Relaxed surfaces of SrCo2GeN (Cmcm)

Miller indices refer to the conventional cell with roughly a = 3.9 Å, b = 10.9 Å, c = 6.9 Å. A slab's termination, or an adsorbate's site, needn't be the most stable one. Unless it was free, the lattice is the bulk crystal's, which may come from another functional.

A (112) slab (32 Co, 16 Ge, 16 N and 16 Sr atoms), relaxed in r2SCAN:
80
Lattice="10.413 0 0 2.9257 11.212 0 0 0 24.3106" pbc="T T F"
Ge 1.17 2.58 8.008
Co 3.346 3.345 8.001
Sr 6.312 4.458 7.995
Ge 2.633 8.186 8.008
Co 4.809 8.951 8.001
Sr 7.775 10.064 7.995
Sr 11.445 5.599 8.227
Sr 12.908 11.205 8.227
N 3.672 4.996 8.336
N 8.844 5.035 8.295
N 5.135 10.602 8.336
N 10.307 10.641 8.295
Co 9.326 3.337 8.461
Co 10.789 8.943 8.461
Co 7.113 1.128 8.724
Co 8.576 6.734 8.724
Co 2.552 0.96 9.033
Ge 4.846 1.808 8.985
Co 4.015 6.566 9.033
Ge 6.308 7.414 8.985
Co 10.979 2.797 10.312
Co 12.442 8.403 10.312
Ge 8.647 1.969 10.359
Ge 10.109 7.575 10.359
Co 6.298 2.684 10.744
Co 7.761 8.29 10.744
Sr 3.407 3.902 10.793
N 6.024 4.415 10.834
Sr 4.87 9.508 10.793
N 7.487 10.022 10.834
N 11.238 4.431 10.894
N 12.701 10.037 10.894
Co 4.29 0.536 10.983
Sr 8.615 4.933 10.989
Co 5.753 6.142 10.983
Sr 10.078 10.539 10.989
Ge 1.983 1.225 11.511
Ge 3.446 6.831 11.511
Co 10.044 0.416 11.575
Co 11.507 6.021 11.575
Co 8.03 2.215 12.736
Co 9.492 7.821 12.736
Ge 5.677 1.405 12.799
Ge 7.14 7.011 12.799
Co 3.37 2.094 13.327
Sr 10.921 3.303 13.322
Co 4.833 7.7 13.327
Sr 12.384 8.909 13.322
N 8.298 3.805 13.416
N 9.761 9.411 13.416
N 3.099 3.821 13.476
Sr 5.716 4.334 13.518
N 4.562 9.427 13.476
Sr 7.179 9.94 13.518
Co 2.825 5.552 13.566
Co 4.288 11.158 13.566
Ge 9.427 0.661 13.952
Co 8.557 5.439 13.998
Ge 10.89 6.267 13.952
Co 10.02 11.045 13.998
Ge 2.815 0.822 15.326
Co 5.108 1.671 15.278
Ge 4.278 6.428 15.326
Co 6.571 7.277 15.278
Co 0.548 1.502 15.587
Co 2.01 7.108 15.587
Co 10.21 4.899 15.85
Co 11.673 10.505 15.85
N 5.451 3.24 15.975
N 10.692 3.201 16.015
N 6.914 8.846 15.975
N 12.155 8.807 16.015
Sr 8.091 2.638 16.084
Sr 9.554 8.244 16.084
Ge 6.49 0.05 16.302
Sr 2.811 3.778 16.315
Co 5.777 4.891 16.309
Ge 7.953 5.656 16.302
Sr 4.274 9.384 16.315
Co 7.24 10.497 16.309

A (112) slab with Cl added as an adsorbate (1 Cl, 32 Co, 16 Ge, 16 N and 16 Sr atoms, net moment 1 μB), relaxed in r2SCAN with the first 40 atoms held:
81
Lattice="10.413 0 0 2.9257 11.212 0 0 0 24.3106" pbc="T T F"
Sr 6.312 4.458 6.745
Sr 7.775 10.064 6.745
Ge 1.17 2.58 6.758
Co 3.346 3.345 6.751
Ge 2.633 8.186 6.758
Co 4.809 8.951 6.751
N 8.844 5.035 7.045
Sr 11.445 5.599 6.977
N 10.307 10.641 7.045
Sr 12.908 11.205 6.977
N 3.672 4.996 7.086
N 5.135 10.602 7.086
Co 9.326 3.337 7.211
Co 10.789 8.943 7.211
Co 7.113 1.128 7.474
Co 8.576 6.734 7.474
Ge 4.846 1.808 7.735
Ge 6.308 7.414 7.735
Co 2.552 0.96 7.783
Co 4.015 6.566 7.783
Ge 8.647 1.969 9.109
Co 10.979 2.797 9.062
Ge 10.109 7.575 9.109
Co 12.442 8.403 9.062
Co 6.298 2.684 9.494
Sr 3.407 3.902 9.543
Co 7.761 8.29 9.494
Sr 4.87 9.508 9.543
N 6.024 4.415 9.584
N 11.238 4.431 9.644
N 7.487 10.022 9.584
N 12.701 10.037 9.644
Co 4.29 0.536 9.733
Sr 8.615 4.933 9.739
Co 5.753 6.142 9.733
Sr 10.078 10.539 9.739
Co 10.044 0.416 10.325
Ge 1.983 1.225 10.261
Co 11.507 6.021 10.325
Ge 3.446 6.831 10.261
Co 8.03 2.213 11.491
Co 9.482 7.83 11.476
Ge 5.689 1.397 11.558
Ge 7.133 7.011 11.55
Co 3.369 2.092 12.073
Sr 10.923 3.298 12.059
Co 4.825 7.714 12.078
Sr 12.382 8.912 12.078
N 3.097 3.817 12.22
N 8.295 3.801 12.168
N 4.553 9.439 12.242
N 9.763 9.406 12.179
Sr 5.713 4.332 12.263
Co 2.818 5.548 12.308
Sr 7.172 9.941 12.268
Co 4.276 11.169 12.324
Ge 9.419 0.669 12.685
Co 8.551 5.436 12.735
Ge 10.871 6.261 12.672
Co 10.047 11.031 12.771
Co 5.091 1.672 14.025
Co 6.549 7.272 14.029
Ge 2.798 0.827 14.066
Ge 4.262 6.424 14.069
Co 1.979 7.072 14.314
Co 0.496 1.497 14.468
Co 10.203 4.917 14.568
N 5.446 3.235 14.723
N 10.701 3.241 14.733
N 12.108 8.749 14.732
N 6.883 8.841 14.725
Co 11.674 10.49 14.731
Sr 9.525 8.236 14.816
Sr 8.079 2.616 14.893
Ge 6.429 0.037 15.029
Co 5.77 4.885 15.037
Ge 7.943 5.646 15.04
Sr 2.81 3.785 15.064
Sr 4.246 9.382 15.12
Co 7.2 10.49 15.052
Cl 10.078 0.357 16.376

A (112) slab with OH added as an adsorbate (32 Co, 16 Ge, 1 H, 16 N, 1 O and 16 Sr atoms, net moment 1.5 μB), relaxed in r2SCAN with the first 40 atoms held:
82
Lattice="10.413 0 0 2.9257 11.212 0 0 0 24.3106" pbc="T T F"
Sr 6.312 4.458 6.745
Sr 7.775 10.064 6.745
Ge 1.17 2.58 6.758
Co 3.346 3.345 6.751
Ge 2.633 8.186 6.758
Co 4.809 8.951 6.751
N 8.844 5.035 7.045
Sr 11.445 5.599 6.977
N 10.307 10.641 7.045
Sr 12.908 11.205 6.977
N 3.672 4.996 7.086
N 5.135 10.602 7.086
Co 9.326 3.337 7.211
Co 10.789 8.943 7.211
Co 7.113 1.128 7.474
Co 8.576 6.734 7.474
Ge 4.846 1.808 7.735
Ge 6.308 7.414 7.735
Co 2.552 0.96 7.783
Co 4.015 6.566 7.783
Ge 8.647 1.969 9.109
Co 10.979 2.797 9.062
Ge 10.109 7.575 9.109
Co 12.442 8.403 9.062
Co 6.298 2.684 9.494
Sr 3.407 3.902 9.543
Co 7.761 8.29 9.494
Sr 4.87 9.508 9.543
N 6.024 4.415 9.584
N 11.238 4.431 9.644
N 7.487 10.022 9.584
N 12.701 10.037 9.644
Co 4.29 0.536 9.733
Sr 8.615 4.933 9.739
Co 5.753 6.142 9.733
Sr 10.078 10.539 9.739
Co 10.044 0.416 10.325
Ge 1.983 1.225 10.261
Co 11.507 6.021 10.325
Ge 3.446 6.831 10.261
Ge 5.669 1.409 11.548
Co 8.019 2.223 11.48
Co 9.493 7.819 11.484
Ge 7.153 7.005 11.559
Co 3.362 2.108 12.077
Sr 10.915 3.297 12.078
Co 4.834 7.703 12.066
Sr 12.386 8.895 12.079
N 3.09 3.83 12.242
N 8.297 3.799 12.184
N 4.558 9.426 12.217
N 9.756 9.409 12.171
Sr 5.711 4.337 12.265
Co 2.811 5.558 12.325
Sr 7.167 9.948 12.253
Co 4.275 11.155 12.307
Ge 9.403 0.647 12.677
Ge 10.88 6.262 12.661
Co 10.01 11.047 12.741
Co 8.582 5.424 12.782
Co 5.083 1.681 14.029
Ge 4.279 6.443 14.047
Co 6.562 7.279 14.026
Ge 2.792 0.823 14.065
Co 0.507 1.455 14.321
Co 1.96 7.074 14.514
Co 11.668 10.511 14.593
N 10.634 3.131 14.729
N 5.429 3.248 14.73
Co 10.235 4.886 14.743
Sr 9.512 8.262 14.75
N 6.897 8.854 14.713
Sr 8.059 2.646 14.803
N 12.155 8.82 14.781
Ge 6.479 0.054 15.047
Co 7.229 10.503 15.039
Sr 2.77 3.793 15.112
Co 5.75 4.9 15.052
Ge 7.917 5.669 15.066
Sr 4.275 9.392 15.051
O 11.71 5.713 15.871
H 11.499 6.037 16.749
